Relaxed surfaces of Pr2IClO8B4 (P1)

Miller indices refer to the conventional cell with roughly a = 4.2 Å, b = 6.6 Å, c = 17.9 Å, alpha = 90.0°, beta = 90.0°, gamma = 72.0°. A slab's termination, or an adsorbate's site, needn't be the most stable one. Unless it was free, the lattice is the bulk crystal's, which may come from another functional.

A (001) slab (8 B, 2 Cl, 2 I, 16 O and 4 Pr atoms), relaxed in r2SCAN+rVV10 with the first 16 atoms held:
32
Lattice="4.2094 0 0 1.9866 6.266 0 0 0 31.6102" pbc="T T F"
O 5.258 4.097 12.48
B 5.673 5.245 13.042
O 2.948 0.133 13.212
O 2.83 5.356 13.309
B 1.571 0.27 13.368
O 1.131 1.511 13.492
Pr 3.301 2.782 13.634
Cl 5.273 3.971 15.437
Cl 3.172 1.242 16.189
Pr 1.084 0.412 18.197
O 2.706 4 18.303
B 1.317 4.153 18.304
O 5.094 5.404 18.339
O 4.804 2.974 18.459
B 3.429 2.884 18.67
O 2.985 1.754 19.24
I 3.167 2.807 7.759
Pr 5.217 3.716 10.096
O 3.194 5.016 10.248
O 3.59 0.142 10.272
B 2.752 6.259 10.276
O 1.49 1.17 10.393
B 2.866 1.269 10.61
O 3.302 2.387 11.209
O 1.031 0.047 20.587
B 2.581 5.188 21.175
O 5.42 5.095 21.411
O 0.936 2.673 21.505
B 4.699 3.913 21.478
O 3.311 4.053 21.459
Pr 2.968 1.382 21.654
I 0.923 0.482 24.004

A (001) slab (8 B, 2 Cl, 2 I, 16 O and 4 Pr atoms), relaxed in r2SCAN+rVV10 with the first 15 atoms held:
32
Lattice="4.2094 0 0 1.9866 6.266 0 0 0 32.0281" pbc="T T F"
O 3.073 6.182 12.138
B 2.645 5.029 12.693
O 3.378 3.866 12.87
O 5.48 4.916 12.894
B 4.759 3.743 13.027
O 0.991 2.508 13.207
Pr 3.034 1.244 13.281
I 3.016 6.185 15.421
I 3.179 2.762 16.591
Pr 5.231 3.718 18.941
O 3.198 4.995 19.044
O 3.594 0.121 19.077
B 2.757 6.241 19.062
O 1.493 1.153 19.179
B 2.867 1.251 19.405
Cl 3.174 1.161 7.879
Pr 1.136 0.289 9.748
O 2.751 3.839 9.893
B 1.366 3.992 9.919
O 5.135 5.233 9.899
O 4.85 2.812 10.031
B 3.472 2.718 10.253
O 3.031 1.62 10.887
O 3.304 2.371 20.002
O 5.262 4.071 21.33
B 5.706 5.159 21.971
B 1.608 0.16 22.249
O 1.162 1.397 22.182
O 2.87 5.242 22.218
O 2.994 0.016 22.311
Pr 3.355 2.712 22.409
Cl 1.191 3.494 24.312
